Relaxed structures: P4/nmm SnO(001) on Fm-3m SrSe(100)

5 cells of SnO(001) on 4 of SrSe(100), with [2-10] along [011]; the film is strained by +4.1% and +4.1% in the plane and −1.0% along its normal. The learned potential PET-MAD placed the film on the substrate, for up to three pairs of terminations. DFT then relaxed up to 6 Å on each side of the interface, with the rest of the substrate held and the rest of the film rigid, and the same atoms of each slab alone.

The interface (50 O, 24 Se, 50 Sn and 24 Sr atoms), relaxed in r2SCAN+rVV10:
148
Lattice="8.8405 0 0 0 8.8405 0 0 0 53.76" pbc="T T F"
Se 0.001 0.004 6.683
Se 4.421 0.004 6.683
Se 0.001 4.425 6.683
Se 4.421 4.425 6.683
Sr 2.212 2.214 6.765
Sr 6.632 2.214 6.765
Sr 2.212 6.634 6.765
Sr 6.632 6.634 6.765
Sr 0.005 0.005 9.803
Sr 4.425 0.005 9.803
Se 2.211 2.214 9.828
Se 6.631 2.214 9.828
Sr 0.005 4.425 9.803
Sr 4.425 4.425 9.803
Se 2.211 6.634 9.828
Se 6.631 6.634 9.828
Se 0 0 12.938
Se 4.42 0 12.938
Sr 2.21 2.21 12.938
Sr 6.63 2.21 12.938
Se 0 4.42 12.938
Se 4.42 4.42 12.938
Sr 2.21 6.63 12.938
Sr 6.63 6.63 12.938
Sr 0 0 16.064
Sr 4.42 0 16.064
Se 2.21 2.21 16.064
Se 6.63 2.21 16.064
Sr 0 4.42 16.064
Sr 4.42 4.42 16.064
Se 2.21 6.63 16.064
Se 6.63 6.63 16.064
Se 0 -0.001 19.16
Se 4.421 0 19.192
Sr 2.206 2.209 19.196
Sr 6.631 2.205 19.197
Se 0.001 4.42 19.192
Se 4.421 4.42 19.175
Sr 2.211 6.635 19.195
Sr 6.636 6.63 19.196
Sr 0.002 0 22.229
Sr 4.42 4.418 22.219
Sr 4.423 0 22.296
Se 2.18 2.235 22.315
Se 6.606 2.179 22.317
Sr 0 4.419 22.296
Se 6.663 6.602 22.313
Se 2.238 6.662 22.311
Sn 0.036 0.038 25.767
Sn 3.603 1.745 25.802
Sn 7.176 3.603 25.799
Sn 1.743 5.313 25.804
Sn 5.312 7.179 25.8
O 1.808 0.846 26.836
O 8.07 1.81 26.837
O 0.844 7.104 26.839
O 7.103 8.071 26.84
O 5.448 2.73 26.866
O 2.727 3.472 26.875
O 6.193 5.446 26.86
O 3.475 6.196 26.87
O 4.456 0.046 27.028
O 0.036 4.456 27.028
Sn 6.27 0.954 27.993
Sn 0.949 2.646 27.995
Sn 4.462 4.461 27.954
Sn 7.964 6.27 27.992
Sn 2.646 7.969 27.993
Sn 0.039 0.039 30.493
Sn 3.575 1.807 30.493
Sn 7.111 3.575 30.493
Sn 1.807 5.343 30.493
Sn 5.343 7.111 30.493
O 4.458 0.037 31.598
O 1.805 0.92 31.596
O 7.994 1.805 31.598
O 5.341 2.688 31.596
O 2.69 3.573 31.598
O 0.037 4.456 31.596
O 6.226 5.341 31.598
O 3.573 6.224 31.596
O 0.922 7.109 31.598
O 7.11 7.993 31.596
Sn 6.226 0.923 32.699
Sn 0.922 2.691 32.699
Sn 4.458 4.459 32.699
Sn 7.994 6.227 32.699
Sn 2.69 7.995 32.699
Sn 0.039 0.039 35.216
Sn 3.575 1.807 35.216
Sn 7.111 3.575 35.216
Sn 1.807 5.343 35.216
Sn 5.343 7.111 35.216
O 4.458 0.037 36.32
O 1.805 0.92 36.319
O 7.994 1.805 36.32
O 5.341 2.688 36.319
O 2.69 3.573 36.32
O 0.037 4.456 36.319
O 6.226 5.341 36.32
O 3.573 6.224 36.319
O 0.922 7.109 36.32
O 7.11 7.993 36.319
Sn 6.226 0.923 37.421
Sn 0.922 2.691 37.421
Sn 4.458 4.459 37.421
Sn 7.994 6.227 37.421
Sn 2.69 7.995 37.421
Sn 0.039 0.039 39.938
Sn 3.575 1.807 39.938
Sn 7.111 3.575 39.938
Sn 1.807 5.343 39.938
Sn 5.343 7.111 39.938
O 4.458 0.037 41.043
O 1.805 0.92 41.041
O 7.994 1.805 41.043
O 5.341 2.688 41.041
O 2.69 3.573 41.043
O 0.037 4.456 41.041
O 6.226 5.341 41.043
O 3.573 6.224 41.041
O 0.922 7.109 41.043
O 7.11 7.993 41.041
Sn 6.226 0.923 42.144
Sn 0.922 2.691 42.144
Sn 4.458 4.459 42.144
Sn 7.994 6.227 42.144
Sn 2.69 7.995 42.144
Sn 0.048 0.043 44.784
Sn 3.584 1.811 44.784
Sn 7.12 3.579 44.784
Sn 1.816 5.347 44.784
Sn 5.352 7.115 44.784
O 4.466 0.041 45.891
O 1.813 0.924 45.89
O 8.002 1.809 45.891
O 5.349 2.692 45.89
O 2.698 3.577 45.891
O 0.045 4.46 45.89
O 6.234 5.345 45.891
O 3.581 6.229 45.89
O 0.929 7.113 45.891
O 7.117 7.997 45.89
Sn 6.236 0.926 46.994
Sn 0.932 2.694 46.994
Sn 4.468 4.462 46.994
Sn 8.004 6.23 46.994
Sn 2.7 7.998 46.994

The strained slab of P4/nmm SnO(001) alone (50 O and 50 Sn atoms), relaxed in r2SCAN+rVV10:
100
Lattice="8.8405 0 0 0 8.8405 0 0 0 34.56" pbc="T T F"
Sn 0.045 0.04 6.664
Sn 3.581 1.808 6.663
Sn 7.117 3.576 6.663
Sn 1.813 5.345 6.663
Sn 5.349 7.112 6.663
O 4.464 0.04 7.768
O 1.812 0.924 7.769
O 8.001 1.808 7.77
O 5.349 2.692 7.769
O 2.696 3.576 7.769
O 0.045 4.46 7.769
O 6.232 5.344 7.769
O 3.581 6.228 7.769
O 0.928 7.112 7.769
O 7.116 7.996 7.769
Sn 6.233 0.924 8.871
Sn 0.929 2.692 8.871
Sn 4.465 4.46 8.871
Sn 8.001 6.229 8.871
Sn 2.697 7.997 8.87
Sn 0.039 0.038 11.453
Sn 3.575 1.806 11.453
Sn 7.112 3.575 11.453
Sn 1.807 5.343 11.453
Sn 5.343 7.111 11.453
O 4.459 0.037 12.557
O 1.806 0.92 12.556
O 7.995 1.805 12.557
O 5.342 2.688 12.556
O 2.691 3.573 12.557
O 0.038 4.456 12.556
O 6.227 5.341 12.557
O 3.574 6.224 12.556
O 0.922 7.109 12.557
O 7.11 7.992 12.556
Sn 6.226 0.922 13.658
Sn 0.922 2.69 13.658
Sn 4.458 4.458 13.658
Sn 7.995 6.226 13.658
Sn 2.69 7.995 13.658
Sn 0.039 0.038 16.175
Sn 3.575 1.806 16.175
Sn 7.112 3.575 16.175
Sn 1.807 5.343 16.175
Sn 5.343 7.111 16.175
O 4.459 0.037 17.28
O 1.806 0.92 17.278
O 7.995 1.805 17.28
O 5.342 2.688 17.278
O 2.691 3.573 17.28
O 0.038 4.456 17.278
O 6.227 5.341 17.28
O 3.574 6.224 17.278
O 0.922 7.109 17.28
O 7.11 7.992 17.278
Sn 6.226 0.922 18.381
Sn 0.922 2.69 18.381
Sn 4.458 4.458 18.381
Sn 7.995 6.226 18.381
Sn 2.69 7.995 18.381
Sn 0.039 0.038 20.898
Sn 3.575 1.806 20.898
Sn 7.112 3.575 20.898
Sn 1.807 5.343 20.898
Sn 5.343 7.111 20.898
O 4.459 0.037 22.003
O 1.806 0.92 22.001
O 7.995 1.805 22.003
O 5.342 2.688 22.001
O 2.691 3.573 22.003
O 0.038 4.456 22.001
O 6.227 5.341 22.003
O 3.574 6.224 22.001
O 0.922 7.109 22.003
O 7.11 7.992 22.001
Sn 6.226 0.922 23.104
Sn 0.922 2.69 23.104
Sn 4.458 4.458 23.104
Sn 7.995 6.226 23.104
Sn 2.69 7.995 23.104
Sn 0.048 0.043 25.744
Sn 3.584 1.811 25.744
Sn 7.12 3.579 25.744
Sn 1.816 5.347 25.744
Sn 5.352 7.115 25.744
O 1.813 0.924 26.849
O 5.35 2.692 26.849
O 0.045 4.46 26.849
O 3.581 6.228 26.849
O 7.118 7.996 26.849
O 4.466 0.041 26.851
O 8.002 1.809 26.851
O 2.698 3.577 26.851
O 6.234 5.345 26.851
O 0.93 7.113 26.851
Sn 6.237 0.925 27.953
Sn 0.932 2.693 27.953
Sn 4.469 4.462 27.953
Sn 8.005 6.23 27.953
Sn 2.701 7.998 27.953
